Relaxed structures from a DFT study of an O vacancy near the interface of amorphous Al2O3 on amorphous InGa3Zn2O8

They can include metastable forms and reference structures, such as a clean host or a free molecule. Learned potentials proposed many of the starting structures, and made any amorphous part.

A periodic cell (Al52Ga30In10O157Zn20), relaxed in r2SCAN:
269
Lattice="11 0 0 0 11 0 0 0 25.3497" pbc="T T T"
Ga 8.363 3.912 0.24
O 7.88 9.391 0.226
O 0.283 9.914 0.288
In 2.5 3.912 0.461
Zn 7.603 0.343 0.742
Zn 3.606 0.68 0.7
O 5.605 7.2 0.723
Ga 9.592 9.091 0.939
Ga 5.537 5.232 0.959
Ga 3.445 7.353 0.994
O 5.801 3.188 1.212
O 3.684 5.479 1.157
O 8.969 5.46 1.161
O 1.524 7.74 1.188
In 0 6.2 1.27
O 8.972 2.81 1.607
O 3.003 2.291 1.677
Zn 10.914 2.861 1.716
O 3.309 10.084 1.708
O 0.37 0.987 1.777
Zn 1.453 9.711 1.905
O 6.294 0.332 2.191
O 9.001 10.556 2.152
O 0.82 4.445 2.293
O 9.875 7.799 2.328
Ga 6.053 2.078 2.615
O 6.028 5.502 2.782
Zn 8.317 6.392 2.782
O 3.941 7.814 2.769
O 7.273 7.999 3.059
Ga 10.309 0.369 3.185
Zn 8.7 3.656 3.284
Ga 5.639 7.284 3.298
Ga 3.875 9.839 3.429
Ga 2.844 2 3.456
In 7.324 10.002 3.503
O 0.403 9.827 3.603
O 0.961 6.707 3.8
O 7.296 2.427 3.937
O 4.667 2.529 3.854
Zn 4.81 4.566 3.904
Ga 1.283 4.803 4.049
Ga 10.723 8.066 3.964
O 2.893 0.324 4.11
O 10.026 1.877 4.266
O 8.732 5.22 4.307
Zn 2.799 7.115 4.304
O 5.442 9.733 4.378
O 1.768 2.941 4.556
O 3.127 5.199 4.645
O 2.972 8.886 5.014
O 8.727 10.668 4.953
O 5.195 7.187 5.127
Zn 1.643 10.329 5.126
Ga 8.338 1.505 5.205
Ga 5.515 2.423 5.55
O 5.938 4.229 5.606
O 10.046 7.995 5.625
O 0.537 4.72 5.779
Zn 10.7 2.951 5.862
Ga 4.639 8.806 5.941
O 6.67 1.094 6.071
In 7.848 4.953 6.229
Zn 4.859 5.838 6.392
O 8.773 2.814 6.512
In 2.471 3.869 6.482
Zn 10.779 6.35 6.603
O 4.054 2.401 6.692
O 0.629 10.232 6.705
In 9.226 9.611 6.781
O 4.553 10.399 6.955
O 7.166 9.163 7.226
Ga 6.321 10.773 7.349
O 0.992 2.514 7.393
O 1.477 6.988 7.387
O 9.276 5.627 7.49
O 6.378 5.975 7.62
Zn 1.459 0.616 7.73
O 3.713 5.033 7.718
O 4.29 7.999 7.732
Ga 0.966 8.668 7.762
O 9 0.208 8.26
O 10.211 8.566 8.34
Ga 4.435 1.879 8.403
In 8.069 2.136 8.504
O 6.114 1.124 8.648
Ga 3.891 9.736 8.636
Zn 2.98 6.664 8.665
In 6.238 7.794 8.746
O 3.156 0.668 8.827
Ga 5.489 4.779 8.911
O 2.107 9.366 8.977
O 7.159 3.946 9.069
Ga 0.408 2.749 9.168
Zn 8.809 5.105 9.267
O 0.403 0.868 9.506
O 9.689 3.194 9.54
O 4.519 3.238 9.639
O 5.493 9.653 9.626
O 1.642 3.94 9.849
Ga 9.554 7.828 9.848
O 4.889 6.26 9.898
O 7.839 7.179 9.92
Ga 9.702 0.126 10.121
Zn 1.962 0.018 10.318
O 10.184 6.191 10.363
Zn 6.244 0.235 10.54
O 8.074 1.083 10.568
O 2.322 6.872 10.72
Ga 3.12 3.294 10.814
O 9.763 9.392 10.892
In 0.824 5.357 11.227
O 3.015 9.831 11.363
O 2.463 1.739 11.545
In 9.096 2.651 11.634
Ga 4.248 6.433 11.647
Zn 7.704 6.327 11.719
Ga 2.184 8.345 11.919
O 10.351 0.842 11.952
O 5.27 1.042 12.05
O 3.502 4.662 12.014
O 10.966 3.496 12.117
O 8.182 4.519 12.158
O 5.929 6.952 12.347
Zn 3.608 0.226 12.565
Ga 0.933 1.473 12.655
Ga 9.775 9.085 12.722
O 8.386 7.852 12.931
O 0.566 8.272 12.918
O 3.421 7.494 13.042
O 0.767 5.553 13.339
Ga 6.204 1.84 13.37
O 1.85 0.018 13.485
Ga 6.62 8.269 13.479
O 8.044 2.128 13.554
O 5.995 3.655 13.716
Zn 4.194 4.246 13.706
Al 7.808 4.095 13.828
O 6.46 10.054 13.789
Al 0.124 3.998 13.854
O 1.14 2.568 14.118
Al 0.708 7.038 14.214
O 9.641 10.059 14.263
O 9.518 4.062 14.635
Ga 9.436 1.009 14.835
O 7.457 5.611 14.803
Al 3.703 7.54 14.845
O 4.173 5.727 15.038
O 5.514 1.388 15.113
O 5.749 7.639 15.099
O 3.298 9.326 15.133
Al 1.918 10.48 15.13
O 10.287 7.288 15.195
O 2.041 6.841 15.308
Al 6.408 10.844 15.332
O 3.309 3.45 15.471
Al 5.852 5.836 15.65
Al 8.74 6.533 15.682
Al 9.902 9.023 15.692
Al 1.731 2.57 15.797
Al 2.528 5.184 15.845
O 0.802 4.227 15.863
O 7.986 0.293 16.006
O 2.283 0.933 16.066
O 8.282 8.255 16.081
O 0.565 9.694 16.062
Al 4.834 2.715 16.162
Al 9.833 3.748 16.407
O 5.822 4.161 16.514
O 5.685 9.82 16.547
Al 6.602 8.266 16.742
Al 4.023 9.369 16.769
O 8.166 2.909 16.939
O 9.013 5.276 16.943
O 4.056 7.646 17.005
O 6.715 6.419 17.193
Al 7.352 4.462 17.375
Al 8.004 1.239 17.504
O 2.614 5.305 17.593
O 4.347 1.962 17.653
O 2.868 10.186 17.693
O 1.611 2.59 17.754
Al 1.092 9.628 17.819
Al 2.721 1.009 17.948
O 10.392 3.485 18.161
Al 2.902 6.983 18.154
O 1.446 7.949 18.223
O 10.309 9.151 18.334
O 6.581 0.669 18.366
Al 1.27 4.362 18.382
O 9.435 0.873 18.494
O 6.927 8.593 18.469
O 0.957 0.267 18.616
Al 10.998 1.845 18.611
O 0.174 5.742 18.622
Al 7.318 6.896 18.946
Al 9.514 5.106 19.021
Al 10.816 7.473 19.017
O 7.597 4.787 19.095
Al 5.181 1.593 19.227
O 9.055 6.891 19.151
Al 6.439 10.102 19.412
Al 9.53 10.316 19.42
O 4.785 9.379 19.648
O 3.449 0.963 19.685
O 3.53 6.812 19.773
O 6.029 2.935 20.142
O 1.978 4.27 20.087
O 6.03 6.461 20.083
O 0.561 1.957 20.291
O 8.02 10.149 20.258
Al 1.069 0.192 20.524
Al 6.216 4.723 20.541
O 5.751 0.488 20.643
Al 4.98 7.856 20.635
O 2.166 9.768 20.613
O 9.877 4.689 20.709
O 0.273 7.5 20.728
Al 3.854 10.494 20.699
Al 3.03 5.527 20.847
O 10.496 10.433 20.851
Al 1.417 3.067 21.291
O 4.454 4.627 21.401
Al 6.637 1.828 21.499
Al 0.14 5.833 21.593
Al 1.807 8.177 21.567
O 6.338 8.607 21.589
O 3.678 8.224 21.886
Al 7.69 9.593 21.915
O 8.321 2.362 21.976
O 7.262 4.906 22.038
O 1.901 6.272 21.966
Al 8.934 4.22 22.167
O 1.111 0.452 22.312
O 2.793 2.476 22.28
O 0.529 4.026 22.43
O 3.997 10.94 22.507
Al 10.709 10.222 22.643
Al 4.221 3.437 22.699
O 9.18 9.077 22.738
O 9.846 6.042 22.792
O 7.178 0.127 22.857
O 5.705 2.491 22.862
Al 2.585 0.854 23.084
O 0.903 8.867 23.057
O 5.073 6.398 23.419
Al 8.524 1.389 23.476
Al 6.651 5.79 23.461
Al 4.295 7.924 23.488
Al 5.459 10.818 23.547
Al 9.32 7.492 23.57
O 10.022 0.504 23.903
O 9.321 3.756 23.946
Al 0.085 3.987 24.1
O 7.649 7.135 24.057
O 5.47 9.153 24.146
O 4.106 3.517 24.455
O 2.963 8.033 24.633
O 2.159 0.572 24.73
Al 5.757 2.607 24.787
O 6.7 4.599 24.836
Al 1.134 8.407 24.796
O 5.161 0.884 24.909
O 7.577 1.927 24.88
O 0.969 5.194 25.007
O 10.347 7.718 24.999
O 0.56 2.614 25.103
Al 6.659 8.22 25.093
Al 0.453 0.77 25.263

A periodic cell (Al52Ga30In10O157Zn20, charge +1, net moment 1 μB), relaxed in r2SCAN:
269
Lattice="11 0 0 0 11 0 0 0 25.3497" pbc="T T T"
Ga 8.371 3.914 0.241
O 7.886 9.403 0.213
O 0.299 9.922 0.283
In 2.518 3.907 0.467
Zn 7.612 0.363 0.736
Zn 3.638 0.664 0.702
O 5.594 7.196 0.675
Ga 9.599 9.101 0.928
Ga 5.542 5.236 0.967
Ga 3.461 7.355 0.999
O 8.978 5.465 1.147
O 5.809 3.197 1.211
O 3.689 5.479 1.162
O 1.535 7.744 1.194
In 0.013 6.201 1.279
O 8.983 2.812 1.606
O 3.019 2.278 1.674
Zn 10.92 2.862 1.713
O 3.32 10.069 1.71
O 0.385 0.988 1.784
Zn 1.459 9.716 1.909
O 8.996 10.565 2.133
O 6.27 0.339 2.163
O 0.831 4.437 2.299
O 9.866 7.802 2.317
Ga 6.028 2.081 2.619
O 6.012 5.502 2.795
Zn 8.308 6.392 2.756
O 3.951 7.802 2.784
O 7.255 7.992 3.055
Ga 10.299 0.371 3.174
Zn 8.691 3.645 3.286
Ga 2.819 1.982 3.45
Ga 5.635 7.27 3.359
Ga 3.87 9.824 3.438
In 7.288 10.002 3.457
O 0.384 9.82 3.599
O 0.936 6.687 3.811
O 7.28 2.424 3.93
O 4.639 2.515 3.863
Zn 4.777 4.554 3.899
Ga 10.713 8.058 3.951
O 2.88 0.308 4.11
Ga 1.269 4.78 4.063
O 9.996 1.856 4.279
O 8.715 5.227 4.292
Zn 2.778 7.105 4.291
O 5.429 9.732 4.404
O 1.751 2.918 4.571
O 3.103 5.193 4.671
O 8.659 10.659 4.925
O 2.957 8.867 5.026
Zn 1.623 10.31 5.114
Ga 8.294 1.498 5.206
O 5.195 7.176 5.176
Ga 5.444 2.411 5.575
O 5.881 4.213 5.614
O 10.051 7.977 5.628
O 0.507 4.679 5.798
Zn 10.676 2.9 5.861
Ga 4.62 8.799 5.97
O 6.629 1.113 6.106
In 7.803 4.963 6.189
Zn 4.806 5.807 6.414
O 8.727 2.841 6.501
In 2.425 3.845 6.516
Zn 10.739 6.299 6.586
O 3.992 2.366 6.739
In 9.099 9.529 6.685
O 0.618 10.272 6.705
O 4.498 10.39 7.007
O 7.061 9.113 7.206
O 0.928 2.449 7.436
O 1.358 6.997 7.441
Ga 6.284 10.768 7.356
O 9.191 5.696 7.49
O 6.333 5.913 7.647
Zn 1.57 0.618 7.652
Ga 0.881 8.7 7.738
O 3.654 5.02 7.764
O 4.234 7.969 7.761
O 8.823 0.2 8.079
O 10.127 8.749 8.407
Ga 4.383 1.854 8.457
In 7.984 2.168 8.455
O 6.064 1.098 8.689
Zn 2.894 6.661 8.652
Ga 3.851 9.689 8.678
In 6.199 7.745 8.758
O 3.077 0.671 8.914
Ga 5.434 4.745 8.945
O 2.046 9.351 8.97
Ga 0.332 2.667 9.203
O 7.102 3.92 9.196
Zn 8.745 5.096 9.243
O 9.62 3.185 9.539
O 4.46 3.208 9.701
O 5.447 9.593 9.672
O 0.181 0.829 9.752
Ga 9.55 7.774 9.83
Ga 9.517 10.892 9.806
O 1.571 3.866 9.879
O 4.92 6.242 9.939
O 7.829 7.146 9.934
Zn 1.793 10.919 10.299
O 10.173 6.148 10.378
Zn 6.216 0.18 10.537
O 8.102 0.949 10.543
O 2.31 6.832 10.704
Ga 3.045 3.244 10.859
O 9.751 9.354 10.919
In 0.823 5.319 11.234
O 2.93 9.816 11.348
In 9.046 2.595 11.57
O 2.341 1.744 11.678
Zn 7.693 6.255 11.711
Ga 4.279 6.431 11.653
Ga 2.187 8.288 11.891
O 3.45 4.668 12.021
O 5.197 0.955 12.055
O 10.98 3.311 12.167
O 8.223 4.461 12.222
O 5.966 6.994 12.364
Zn 3.475 0.239 12.515
O 10.029 0.862 12.61
Ga 9.855 8.889 12.712
Ga 0.803 1.444 12.801
O 0.59 8.138 12.906
O 3.443 7.484 13.031
O 8.448 7.722 12.977
Ga 6.005 1.903 13.335
O 0.681 5.444 13.373
O 7.854 2.041 13.488
Ga 6.733 8.279 13.494
O 1.776 10.981 13.517
O 5.955 3.7 13.739
Zn 4.162 4.333 13.705
O 6.9 10.168 13.829
Al 0.023 3.894 13.869
Al 7.789 4.061 13.877
Ga 8.784 0.427 13.978
Al 0.697 6.947 14.234
O 9.728 9.854 14.288
O 0.788 2.386 14.417
O 9.469 3.896 14.711
O 7.487 5.609 14.816
Al 3.722 7.561 14.829
O 5.463 1.403 15.112
O 4.208 5.763 15.069
O 5.808 7.692 15.077
O 3.359 9.35 15.123
Al 1.975 10.503 15.163
O 2.066 6.84 15.282
O 10.334 7.258 15.277
Al 6.443 10.933 15.374
O 3.281 3.487 15.454
Al 5.886 5.861 15.659
Al 8.734 6.58 15.697
O 8.096 0.431 15.847
Al 9.999 8.989 15.839
Al 1.746 2.593 15.883
Al 2.54 5.214 15.877
O 0.802 4.281 15.953
O 2.368 0.964 16.081
O 8.318 8.293 16.105
O 0.637 9.733 16.091
Al 4.827 2.756 16.163
Al 9.902 3.891 16.476
O 5.856 4.172 16.515
O 5.736 9.846 16.511
Al 6.641 8.289 16.749
Al 4.075 9.386 16.767
O 8.255 2.958 16.947
O 9.026 5.349 16.962
O 4.095 7.665 16.997
O 6.736 6.45 17.186
Al 8.087 1.278 17.433
Al 7.385 4.476 17.386
O 2.652 5.334 17.617
O 4.381 2.005 17.659
O 2.924 10.204 17.69
O 1.642 2.603 17.777
Al 1.166 9.651 17.839
Al 2.78 1.023 17.968
O 10.436 3.506 18.189
Al 2.952 7.013 18.174
O 1.488 7.97 18.233
O 10.327 9.156 18.244
O 6.655 0.685 18.28
O 9.515 0.875 18.409
Al 1.29 4.401 18.398
O 6.957 8.616 18.466
O 1.009 0.285 18.627
Al 0.045 1.868 18.645
O 0.179 5.771 18.601
Al 7.344 6.923 18.966
Al 10.85 7.491 19.019
O 7.634 4.827 19.096
Al 9.529 5.154 19.069
Al 5.25 1.615 19.207
O 9.08 6.938 19.185
Al 6.481 10.118 19.423
Al 9.58 10.329 19.376
O 4.81 9.398 19.618
O 3.51 0.977 19.678
O 3.564 6.835 19.79
O 6.085 2.956 20.124
O 1.986 4.304 20.098
O 6.052 6.478 20.086
O 8.081 10.192 20.225
O 0.592 1.968 20.314
Al 1.105 0.202 20.534
O 5.829 0.51 20.59
Al 6.232 4.739 20.556
Al 5.012 7.884 20.636
O 2.195 9.778 20.589
O 9.92 4.707 20.725
O 0.316 7.509 20.723
Al 3.881 10.496 20.686
O 10.539 10.423 20.817
Al 3.061 5.547 20.862
Al 1.44 3.093 21.307
O 4.476 4.619 21.384
Al 6.685 1.844 21.494
O 6.388 8.673 21.516
Al 0.18 5.852 21.623
Al 1.841 8.197 21.572
O 3.713 8.276 21.883
Al 7.741 9.637 21.89
O 8.363 2.389 21.966
O 7.288 4.923 22.038
O 1.942 6.301 21.983
Al 8.961 4.247 22.179
O 1.144 0.446 22.311
O 2.812 2.483 22.275
O 0.565 4.056 22.447
O 4.039 10.973 22.475
Al 10.735 10.229 22.637
Al 4.245 3.439 22.693
O 9.21 9.092 22.723
O 7.21 0.161 22.829
O 5.733 2.502 22.845
O 9.863 6.057 22.795
Al 2.618 0.86 23.083
O 0.928 8.875 23.053
O 5.093 6.418 23.344
Al 8.565 1.427 23.477
Al 6.664 5.8 23.462
Al 4.305 7.934 23.49
Al 5.492 10.836 23.529
Al 9.332 7.509 23.569
O 10.051 0.518 23.888
O 9.344 3.755 23.946
O 7.659 7.15 24.044
Al 0.106 3.991 24.115
O 5.494 9.165 24.115
O 4.124 3.526 24.446
O 2.975 8.033 24.632
O 2.189 0.572 24.726
Al 5.773 2.621 24.783
O 6.707 4.607 24.831
Al 1.149 8.412 24.799
O 5.178 0.895 24.89
O 7.593 1.945 24.872
O 0.984 5.199 25.019
O 10.361 7.73 24.994
O 0.585 2.613 25.104
Al 6.667 8.232 25.082
Al 0.482 0.772 25.264

A periodic cell (Al52Ga30In10O157Zn20), relaxed in r2SCAN:
269
Lattice="11 0 0 0 11 0 0 0 25.3497" pbc="T T T"
Ga 8.352 3.891 0.23
O 7.88 9.382 0.231
O 0.294 9.91 0.289
In 2.508 3.909 0.435
Zn 7.592 0.332 0.718
Zn 3.628 0.701 0.714
O 5.62 7.2 0.72
Ga 5.547 5.229 0.934
Ga 9.598 9.094 0.928
Ga 3.457 7.348 0.977
O 3.695 5.475 1.138
O 5.81 3.192 1.198
O 8.96 5.447 1.152
O 1.537 7.735 1.188
In 10.995 6.204 1.28
O 8.978 2.803 1.602
O 3.012 2.314 1.68
Zn 10.92 2.859 1.724
O 3.319 10.107 1.72
O 0.393 0.987 1.78
Zn 1.469 9.713 1.898
O 9.013 10.559 2.143
O 6.304 0.341 2.188
O 0.794 4.456 2.308
O 9.878 7.807 2.326
Ga 6.063 2.087 2.601
O 3.954 7.824 2.744
O 6.045 5.502 2.757
Zn 8.319 6.413 2.752
O 7.279 8.012 3.044
Ga 10.323 0.369 3.171
Zn 8.689 3.701 3.241
Ga 5.649 7.285 3.252
Ga 3.892 9.874 3.43
Ga 2.844 2.018 3.454
In 7.341 10.011 3.484
O 0.417 9.835 3.603
O 4.673 2.548 3.835
O 0.969 6.734 3.796
O 7.303 2.46 3.92
Zn 4.808 4.581 3.867
Ga 1.281 4.835 4.04
Ga 10.725 8.082 3.959
O 2.903 0.35 4.125
O 10.048 1.878 4.249
O 8.752 5.25 4.28
Zn 2.813 7.136 4.26
O 5.461 9.769 4.375
O 1.767 2.967 4.55
O 3.136 5.22 4.619
O 8.727 10.687 4.945
O 2.992 8.899 4.987
O 5.221 7.204 5.09
Zn 1.657 10.329 5.122
Ga 8.361 1.534 5.17
Ga 5.532 2.459 5.52
O 5.949 4.263 5.58
O 10.045 8.02 5.619
Zn 10.719 2.985 5.805
O 0.55 4.762 5.774
Ga 4.658 8.815 5.907
O 6.694 1.142 6.053
In 7.86 4.992 6.188
In 2.492 3.903 6.447
Zn 4.874 5.864 6.357
O 8.789 2.856 6.47
Zn 10.796 6.391 6.604
O 4.064 2.423 6.657
O 0.684 10.238 6.726
In 9.236 9.632 6.765
O 4.559 10.421 6.915
O 7.17 9.192 7.232
O 1.006 2.558 7.346
Ga 6.327 10.801 7.282
O 1.475 7.025 7.422
O 9.27 5.678 7.46
O 6.383 6.006 7.599
Zn 1.467 0.675 7.696
O 3.723 5.062 7.683
O 4.292 8.027 7.689
Ga 0.986 8.706 7.825
O 9.027 0.246 8.209
O 10.216 8.62 8.344
Ga 4.437 1.884 8.361
In 8.055 2.156 8.432
O 6.106 1.12 8.609
Zn 3.003 6.689 8.647
Ga 3.894 9.766 8.584
In 6.215 7.826 8.733
O 3.157 0.673 8.793
Ga 5.493 4.809 8.871
Ga 0.38 2.813 9.087
O 7.153 3.962 9.054
O 2.15 9.35 9.064
Zn 8.786 5.148 9.226
O 0.416 0.93 9.457
O 9.662 3.229 9.472
O 4.523 3.261 9.575
O 5.42 9.647 9.669
O 1.61 3.981 9.84
Ga 9.518 7.879 9.831
O 4.863 6.282 9.861
O 7.811 7.217 9.899
Ga 9.699 0.166 10.079
Zn 1.957 0.039 10.298
O 10.153 6.237 10.312
Zn 6.232 0.244 10.502
O 8.043 1.098 10.487
Ga 3.144 3.36 10.748
O 2.326 6.917 10.715
O 9.737 9.43 10.883
In 0.795 5.439 11.18
O 2.454 1.797 11.453
In 8.922 2.719 11.546
Ga 4.23 6.46 11.624
O 2.712 9.987 11.65
Zn 7.66 6.366 11.698
O 10.321 0.923 11.834
O 5.303 1.086 12.007
O 10.812 3.611 12.027
O 3.527 4.684 11.977
Ga 2.15 8.333 11.97
O 8.088 4.562 12.14
Ga 0.761 1.948 12.187
O 5.892 6.986 12.324
Zn 3.703 0.276 12.642
Ga 9.746 9.044 12.705
O 8.344 7.845 12.912
O 0.537 8.278 12.943
O 3.398 7.463 13.054
O 0.715 5.607 13.264
Ga 6.217 1.82 13.386
O 8.037 2.143 13.469
Ga 6.585 8.254 13.513
Zn 4.239 4.298 13.671
O 1.175 2.699 13.796
O 5.996 3.633 13.765
Al 7.787 4.109 13.831
O 6.439 10.041 13.813
Al 0.09 4.091 13.898
O 2.608 0.499 14.159
Al 0.695 7.036 14.239
O 9.649 10.043 14.213
O 9.471 4.064 14.611
Ga 9.511 1.007 14.758
O 7.432 5.619 14.81
Al 3.677 7.458 14.867
Al 2.19 2.014 14.976
O 5.594 1.362 15.141
O 4.146 5.656 15.097
O 5.715 7.6 15.122
O 10.258 7.289 15.186
O 3.301 9.178 15.237
O 3.384 3.291 15.311
O 2.023 6.758 15.32
Al 6.461 10.808 15.375
Al 2.087 10.476 15.562
O 0.715 4.288 15.72
Al 5.838 5.812 15.703
Al 8.718 6.531 15.699
Al 9.887 9.035 15.657
Al 2.405 5.051 15.858
O 8.059 0.242 16.015
O 8.272 8.267 16.072
O 0.531 9.672 16.12
Al 4.907 2.7 16.158
O 1.782 1.115 16.359
Al 9.954 3.795 16.387
O 5.851 4.147 16.557
O 5.703 9.785 16.58
Al 6.618 8.237 16.777
O 8.217 2.879 16.902
O 9.039 5.272 16.937
Al 4.067 9.272 16.874
O 4.119 7.568 17.143
O 6.76 6.41 17.202
Al 7.418 4.411 17.371
O 2.796 10.282 17.445
Al 8.061 1.221 17.499
O 4.334 1.947 17.619
O 2.602 5.239 17.599
Al 1.032 9.631 17.892
Al 2.633 1.162 18.028
O 10.39 3.49 18.161
Al 2.887 6.912 18.192
O 1.669 2.652 18.289
O 1.486 7.969 18.269
O 6.612 0.658 18.354
O 10.315 9.13 18.429
O 9.477 0.886 18.523
Al 1.317 4.357 18.527
O 6.952 8.561 18.503
O 0.204 5.742 18.634
Al 0.041 1.889 18.724
O 0.96 0.236 18.754
Al 9.553 5.072 19.032
Al 7.345 6.858 18.962
O 7.622 4.754 19.097
Al 10.83 7.454 19.063
Al 5.193 1.554 19.19
O 9.076 6.854 19.19
Al 6.454 10.073 19.429
Al 9.557 10.344 19.462
O 4.748 9.37 19.564
O 3.492 0.92 19.671
O 3.514 6.78 19.822
O 6.022 2.902 20.135
O 6.028 6.429 20.075
O 1.913 4.393 20.268
O 8.037 10.18 20.266
O 0.449 1.922 20.472
Al 6.223 4.69 20.527
Al 1.038 0.172 20.616
O 5.759 0.446 20.634
Al 4.976 7.846 20.578
O 9.922 4.655 20.727
O 2.17 9.768 20.658
Al 3.868 10.473 20.701
O 0.326 7.444 20.76
O 10.48 10.391 20.927
Al 3.053 5.567 20.988
Al 1.396 3.063 21.343
O 4.472 4.603 21.434
Al 6.647 1.794 21.48
O 6.341 8.642 21.49
Al 0.206 5.792 21.639
Al 1.818 8.177 21.606
O 3.714 8.25 21.869
Al 7.701 9.593 21.905
O 8.321 2.354 21.968
O 7.271 4.891 22.025
O 1.944 6.326 22.116
Al 8.944 4.208 22.158
O 2.788 2.432 22.282
O 1.107 0.389 22.404
O 0.565 4.045 22.498
O 4.011 10.931 22.519
Al 4.227 3.379 22.684
Al 10.691 10.194 22.703
O 9.865 6.014 22.806
O 9.161 9.055 22.77
O 7.193 0.121 22.856
O 5.71 2.439 22.855
Al 2.596 0.823 23.11
O 0.889 8.839 23.085
Al 6.65 5.777 23.437
O 5.081 6.411 23.415
Al 8.533 1.399 23.474
Al 4.306 7.937 23.474
Al 5.478 10.824 23.543
Al 9.33 7.464 23.573
O 10.007 0.497 23.944
O 9.315 3.728 23.944
O 7.653 7.113 24.046
Al 0.067 3.999 24.137
O 5.504 9.148 24.116
O 4.113 3.492 24.441
O 2.985 8.057 24.633
O 2.181 0.587 24.765
Al 5.765 2.597 24.776
O 6.695 4.588 24.813
Al 1.144 8.391 24.805
O 5.186 0.868 24.925
O 7.578 1.931 24.878
O 0.966 5.201 25.035
O 10.344 7.708 25.013
O 0.564 2.619 25.119
Al 6.672 8.208 25.075
Al 0.464 0.773 25.265
